Relaxed structures from a DFT study of AlCpI adsorbed on Al-terminated Al3Ta(110)

They can include metastable forms and reference structures, such as a clean host or a free molecule. Learned potentials proposed many of the starting structures, and made any amorphous part.

A slab (Al67C5H5ITa18), relaxed in rev-vdW-DF2 with the first 48 atoms held:
96
Lattice="10.8783 0 0 -2.7196 12.8247 0 0 0 25" pbc="T T F"
Al 1.36 2.138 6
Al 4.079 2.138 6
Al 6.799 2.138 6
Al 9.518 2.138 6
Al -1.36 6.412 6
Al 1.36 6.412 6
Al 4.079 6.412 6
Al 6.799 6.412 6
Al -1.36 10.687 6
Al 1.36 10.687 6
Al 4.079 10.687 6
Al 6.799 10.687 6
Al 0 0 7.36
Ta 2.72 0 7.36
Al 5.439 0 7.36
Ta 8.159 0 7.36
Ta 0 4.275 7.36
Al 2.72 4.275 7.36
Ta 5.439 4.275 7.36
Al 8.159 4.275 7.36
Al 0 8.55 7.36
Ta 2.72 8.55 7.36
Al 5.439 8.55 7.36
Ta 8.159 8.55 7.36
Al 1.36 2.138 8.72
Al 4.079 2.138 8.72
Al 6.799 2.138 8.72
Al 9.518 2.138 8.72
Al -1.36 6.412 8.72
Al 1.36 6.412 8.72
Al 4.079 6.412 8.72
Al 6.799 6.412 8.72
Al -1.36 10.687 8.72
Al 1.36 10.687 8.72
Al 4.079 10.687 8.72
Al 6.799 10.687 8.72
Ta 0 0 10.079
Al 2.72 0 10.079
Ta 5.439 0 10.079
Al 8.159 0 10.079
Al 0 4.275 10.079
Ta 2.72 4.275 10.079
Al 5.439 4.275 10.079
Ta 8.159 4.275 10.079
Ta 0 8.55 10.079
Al 2.72 8.55 10.079
Ta 5.439 8.55 10.079
Al 8.159 8.55 10.079
Al 1.357 2.135 11.405
Al 4.079 2.141 11.405
Al 6.799 2.141 11.403
Al 9.522 2.139 11.418
Al 1.36 6.41 11.421
Al 4.08 6.412 11.411
Al 6.798 6.412 11.409
Al 9.517 6.412 11.412
Al -1.362 10.686 11.408
Al 1.359 10.697 11.405
Al 4.079 10.686 11.416
Al 6.797 10.682 11.405
Ta 0 4.273 12.782
Ta 5.446 4.273 12.771
Ta 2.717 8.548 12.781
Ta 8.146 8.546 12.763
Ta 5.44 12.821 12.786
Ta 2.717 0.009 12.882
Al 5.464 0.021 12.978
Al 2.723 4.283 12.985
Al 8.164 4.291 12.996
Al -0.006 8.533 13.003
Al 5.43 8.535 12.998
Al 8.137 12.801 13.015
Al 6.822 2.162 14.025
Al 6.797 6.413 14.044
Al 1.408 10.633 14.03
Al 6.766 10.658 14.032
Al 9.507 2.144 14.055
Al 1.316 2.18 14.053
Al 4.125 2.19 14.077
Al 1.36 6.407 14.067
Al 4.079 6.409 14.053
Al 9.516 6.418 14.056
Al -1.423 10.585 14.09
Al 4.089 10.681 14.063
Al -0.029 12.692 15.493
H 3.736 4.032 16.154
C 3.383 3.056 16.487
H 1.172 3.389 16.659
C 4.188 1.949 16.796
H 5.276 1.914 16.781
C 2.022 2.716 16.755
I -1.1 10.579 16.923
C 3.336 0.885 17.258
C 1.984 1.408 17.256
H 1.102 0.883 17.619
H 3.675 0.046 17.866

A slab (Al67C5H5ITa18), relaxed in rev-vdW-DF2 with the first 48 atoms held:
96
Lattice="10.8783 0 0 -2.7196 12.8247 0 0 0 25" pbc="T T F"
Al 1.36 2.138 6
Al 4.079 2.138 6
Al 6.799 2.138 6
Al 9.518 2.138 6
Al -1.36 6.412 6
Al 1.36 6.412 6
Al 4.079 6.412 6
Al 6.799 6.412 6
Al -1.36 10.687 6
Al 1.36 10.687 6
Al 4.079 10.687 6
Al 6.799 10.687 6
Al 0 0 7.36
Ta 2.72 0 7.36
Al 5.439 0 7.36
Ta 8.159 0 7.36
Ta 0 4.275 7.36
Al 2.72 4.275 7.36
Ta 5.439 4.275 7.36
Al 8.159 4.275 7.36
Al 0 8.55 7.36
Ta 2.72 8.55 7.36
Al 5.439 8.55 7.36
Ta 8.159 8.55 7.36
Al 1.36 2.138 8.72
Al 4.079 2.138 8.72
Al 6.799 2.138 8.72
Al 9.518 2.138 8.72
Al -1.36 6.412 8.72
Al 1.36 6.412 8.72
Al 4.079 6.412 8.72
Al 6.799 6.412 8.72
Al -1.36 10.687 8.72
Al 1.36 10.687 8.72
Al 4.079 10.687 8.72
Al 6.799 10.687 8.72
Ta 0 0 10.079
Al 2.72 0 10.079
Ta 5.439 0 10.079
Al 8.159 0 10.079
Al 0 4.275 10.079
Ta 2.72 4.275 10.079
Al 5.439 4.275 10.079
Ta 8.159 4.275 10.079
Ta 0 8.55 10.079
Al 2.72 8.55 10.079
Ta 5.439 8.55 10.079
Al 8.159 8.55 10.079
Al 1.356 2.139 11.413
Al 4.081 2.138 11.413
Al 6.803 2.139 11.414
Al 9.518 2.137 11.411
Al -1.357 6.411 11.419
Al 1.359 6.414 11.406
Al 4.081 6.409 11.405
Al 6.799 6.41 11.402
Al -1.361 10.692 11.402
Al 1.357 10.688 11.405
Al 4.077 10.677 11.409
Al 6.799 10.689 11.415
Ta 2.707 0.001 12.765
Ta 8.157 0.004 12.781
Ta 0.001 4.274 12.782
Ta 5.449 4.28 12.77
Ta 8.161 8.554 12.785
Ta 2.716 8.537 12.88
Al 5.434 0.015 13.006
Al 10.868 0.016 13
Al 2.727 4.266 12.988
Al 8.165 4.261 12.995
Al 5.462 8.531 12.98
Al -0.021 8.574 13.01
Al 6.827 6.388 14.021
Al -1.397 10.715 14.026
Al 4.124 10.741 14.037
Al 1.366 2.135 14.054
Al 4.078 2.132 14.054
Al 6.792 2.144 14.055
Al 9.519 2.141 14.053
Al 1.316 6.367 14.053
Al 4.127 6.361 14.081
Al 9.511 6.405 14.058
Al 6.805 10.694 14.063
Al 1.3 10.787 14.086
Al 2.666 8.673 15.494
H 3.987 4.579 16.165
C 3.555 5.527 16.486
H 1.376 5.022 16.646
C 2.171 5.758 16.754
C 4.271 6.693 16.8
H 5.352 6.818 16.778
I 1.45 10.701 16.926
C 2.029 7.057 17.254
C 3.337 7.687 17.258
H 1.106 7.515 17.609
H 3.608 8.541 17.881

A slab (Al67C5H5ITa18), relaxed in rev-vdW-DF2 with the first 48 atoms held:
96
Lattice="10.8783 0 0 -2.7196 12.8247 0 0 0 25" pbc="T T F"
Al 1.36 2.138 6
Al 4.079 2.138 6
Al 6.799 2.138 6
Al 9.518 2.138 6
Al -1.36 6.412 6
Al 1.36 6.412 6
Al 4.079 6.412 6
Al 6.799 6.412 6
Al -1.36 10.687 6
Al 1.36 10.687 6
Al 4.079 10.687 6
Al 6.799 10.687 6
Al 0 0 7.36
Ta 2.72 0 7.36
Al 5.439 0 7.36
Ta 8.159 0 7.36
Ta 0 4.275 7.36
Al 2.72 4.275 7.36
Ta 5.439 4.275 7.36
Al 8.159 4.275 7.36
Al 0 8.55 7.36
Ta 2.72 8.55 7.36
Al 5.439 8.55 7.36
Ta 8.159 8.55 7.36
Al 1.36 2.138 8.72
Al 4.079 2.138 8.72
Al 6.799 2.138 8.72
Al 9.518 2.138 8.72
Al -1.36 6.412 8.72
Al 1.36 6.412 8.72
Al 4.079 6.412 8.72
Al 6.799 6.412 8.72
Al -1.36 10.687 8.72
Al 1.36 10.687 8.72
Al 4.079 10.687 8.72
Al 6.799 10.687 8.72
Ta 0 0 10.079
Al 2.72 0 10.079
Ta 5.439 0 10.079
Al 8.159 0 10.079
Al 0 4.275 10.079
Ta 2.72 4.275 10.079
Al 5.439 4.275 10.079
Ta 8.159 4.275 10.079
Ta 0 8.55 10.079
Al 2.72 8.55 10.079
Ta 5.439 8.55 10.079
Al 8.159 8.55 10.079
Al 1.359 2.147 11.408
Al 4.079 2.136 11.415
Al 6.797 2.132 11.403
Al 9.516 2.136 11.407
Al 1.36 6.416 11.406
Al 4.08 6.415 11.402
Al 6.803 6.414 11.419
Al 9.517 6.41 11.405
Al -1.359 10.685 11.42
Al 1.361 10.687 11.411
Al 4.079 10.687 11.409
Al 6.798 10.687 11.412
Ta 5.441 4.271 12.786
Ta 2.728 8.547 12.77
Ta 8.16 8.549 12.782
Ta -0.002 12.823 12.781
Ta 5.427 12.822 12.763
Ta -0.003 4.287 12.881
Al 8.138 4.249 13.012
Al 2.744 4.295 12.979
Al 0.005 8.558 12.986
Al 5.446 8.566 12.996
Al 2.71 12.809 12.998
Al 8.154 12.809 13.005
Al 1.405 2.084 14.036
Al 6.765 2.108 14.029
Al 4.105 6.438 14.023
Al 4.078 10.688 14.044
Al 9.456 2.036 14.089
Al 4.088 2.131 14.063
Al 6.79 6.419 14.057
Al 1.409 6.466 14.08
Al 9.475 6.455 14.053
Al -1.359 10.683 14.066
Al 1.361 10.684 14.053
Al 6.796 10.694 14.056
Al -0.041 4.145 15.494
H 1.184 8.267 16.159
C 0.778 7.31 16.485
H -1.413 7.758 16.647
H 2.609 6.069 16.78
C 1.524 6.163 16.799
C -0.599 7.042 16.752
I 9.67 2.09 16.928
C 0.617 5.145 17.258
C -0.707 5.74 17.254
H 9.261 5.26 17.61
H 0.912 4.297 17.877

A slab (Al67C5H5ITa18), relaxed in rev-vdW-DF2 with the first 48 atoms held:
96
Lattice="10.8783 0 0 -2.7196 12.8247 0 0 0 25" pbc="T T F"
Al 1.36 2.138 6
Al 4.079 2.138 6
Al 6.799 2.138 6
Al 9.518 2.138 6
Al -1.36 6.412 6
Al 1.36 6.412 6
Al 4.079 6.412 6
Al 6.799 6.412 6
Al -1.36 10.687 6
Al 1.36 10.687 6
Al 4.079 10.687 6
Al 6.799 10.687 6
Al 0 0 7.36
Ta 2.72 0 7.36
Al 5.439 0 7.36
Ta 8.159 0 7.36
Ta 0 4.275 7.36
Al 2.72 4.275 7.36
Ta 5.439 4.275 7.36
Al 8.159 4.275 7.36
Al 0 8.55 7.36
Ta 2.72 8.55 7.36
Al 5.439 8.55 7.36
Ta 8.159 8.55 7.36
Al 1.36 2.138 8.72
Al 4.079 2.138 8.72
Al 6.799 2.138 8.72
Al 9.518 2.138 8.72
Al -1.36 6.412 8.72
Al 1.36 6.412 8.72
Al 4.079 6.412 8.72
Al 6.799 6.412 8.72
Al -1.36 10.687 8.72
Al 1.36 10.687 8.72
Al 4.079 10.687 8.72
Al 6.799 10.687 8.72
Ta 0 0 10.079
Al 2.72 0 10.079
Ta 5.439 0 10.079
Al 8.159 0 10.079
Al 0 4.275 10.079
Ta 2.72 4.275 10.079
Al 5.439 4.275 10.079
Ta 8.159 4.275 10.079
Ta 0 8.55 10.079
Al 2.72 8.55 10.079
Ta 5.439 8.55 10.079
Al 8.159 8.55 10.079
Al 1.36 2.133 11.435
Al 4.076 2.137 11.393
Al 6.797 2.141 11.421
Al 9.521 2.141 11.371
Al 1.357 6.405 11.407
Al 4.074 6.416 11.414
Al 6.794 6.418 11.404
Al -1.362 10.686 11.416
Al 1.362 10.688 11.413
Al 4.076 10.688 11.413
Al 6.797 10.688 11.416
Al 9.519 6.402 11.465
Ta 2.735 0.005 12.788
Ta 8.157 0.02 12.783
Ta -0.014 4.235 12.817
Ta 5.426 4.282 12.761
Ta 2.713 8.553 12.79
Ta 8.139 8.562 12.781
Al 8.131 4.292 12.912
Al 2.709 4.261 13.001
Al -0.005 8.553 13.009
Al 5.429 8.562 13.005
Al -2.693 12.819 13.012
Al 2.73 12.822 13.016
Al 4.108 2.136 13.994
Al 9.515 2.065 13.962
Al 1.358 6.416 14.05
Al 4.069 6.407 14.048
Al 6.797 2.172 14.139
Al 6.773 6.415 14.055
Al -1.365 10.689 14.059
Al 1.358 10.693 14.051
Al 4.083 10.699 14.059
Al 6.791 10.697 14.056
Al 1.403 2.137 14.173
Al 9.463 6.536 14.184
Al -0.775 4.351 15.455
H 3.552 3.845 16.453
H 2.313 1.427 16.596
C 1.828 2.401 16.663
I 7.76 3.154 16.676
C 2.501 3.678 16.687
C 1.59 4.65 17.048
C 0.498 2.602 17.061
H -0.246 1.827 17.232
C 0.292 4.022 17.25
H 1.796 5.712 17.177
H -0.451 4.409 17.953

A slab (Al67C5H5ITa18), relaxed in rev-vdW-DF2 with the first 48 atoms held:
96
Lattice="10.8783 0 0 -2.7196 12.8247 0 0 0 25" pbc="T T F"
Al 1.36 2.138 6
Al 4.079 2.138 6
Al 6.799 2.138 6
Al 9.518 2.138 6
Al -1.36 6.412 6
Al 1.36 6.412 6
Al 4.079 6.412 6
Al 6.799 6.412 6
Al -1.36 10.687 6
Al 1.36 10.687 6
Al 4.079 10.687 6
Al 6.799 10.687 6
Al 0 0 7.36
Ta 2.72 0 7.36
Al 5.439 0 7.36
Ta 8.159 0 7.36
Ta 0 4.275 7.36
Al 2.72 4.275 7.36
Ta 5.439 4.275 7.36
Al 8.159 4.275 7.36
Al 0 8.55 7.36
Ta 2.72 8.55 7.36
Al 5.439 8.55 7.36
Ta 8.159 8.55 7.36
Al 1.36 2.138 8.72
Al 4.079 2.138 8.72
Al 6.799 2.138 8.72
Al 9.518 2.138 8.72
Al -1.36 6.412 8.72
Al 1.36 6.412 8.72
Al 4.079 6.412 8.72
Al 6.799 6.412 8.72
Al -1.36 10.687 8.72
Al 1.36 10.687 8.72
Al 4.079 10.687 8.72
Al 6.799 10.687 8.72
Ta 0 0 10.079
Al 2.72 0 10.079
Ta 5.439 0 10.079
Al 8.159 0 10.079
Al 0 4.275 10.079
Ta 2.72 4.275 10.079
Al 5.439 4.275 10.079
Ta 8.159 4.275 10.079
Ta 0 8.55 10.079
Al 2.72 8.55 10.079
Ta 5.439 8.55 10.079
Al 8.159 8.55 10.079
Al 1.359 2.147 11.404
Al 4.079 2.136 11.416
Al 6.798 2.132 11.405
Al 9.516 2.136 11.408
Al 1.36 6.416 11.405
Al 4.08 6.416 11.403
Al 6.803 6.414 11.418
Al 9.516 6.411 11.405
Al -1.359 10.685 11.421
Al 1.361 10.687 11.411
Al 4.079 10.687 11.409
Al 6.798 10.687 11.412
Ta 5.44 4.271 12.786
Ta 2.726 8.548 12.771
Ta 8.159 8.548 12.781
Ta -0.002 12.823 12.781
Ta 5.427 12.821 12.763
Ta -0.002 4.285 12.882
Al 2.745 4.296 12.979
Al 8.138 4.251 13.014
Al 0.004 8.558 12.985
Al 5.445 8.566 12.996
Al 2.711 12.81 12.998
Al 8.153 12.808 13.002
Al 1.408 2.083 14.03
Al 6.767 2.109 14.033
Al 4.103 6.437 14.025
Al 4.078 10.688 14.044
Al 9.456 2.036 14.09
Al 4.09 2.131 14.063
Al 6.788 6.419 14.055
Al 1.407 6.466 14.077
Al 9.475 6.455 14.053
Al -1.359 10.682 14.067
Al 1.36 10.684 14.053
Al 6.797 10.693 14.056
Al -0.026 4.143 15.493
H 1.008 8.309 16.154
C 0.658 7.332 16.487
H -1.553 7.659 16.661
C 1.468 6.228 16.796
H 2.556 6.197 16.781
C -0.7 6.988 16.756
I 9.789 2.025 16.923
C 0.62 5.162 17.258
C -0.734 5.68 17.257
H 9.264 5.152 17.62
H 0.962 4.322 17.865
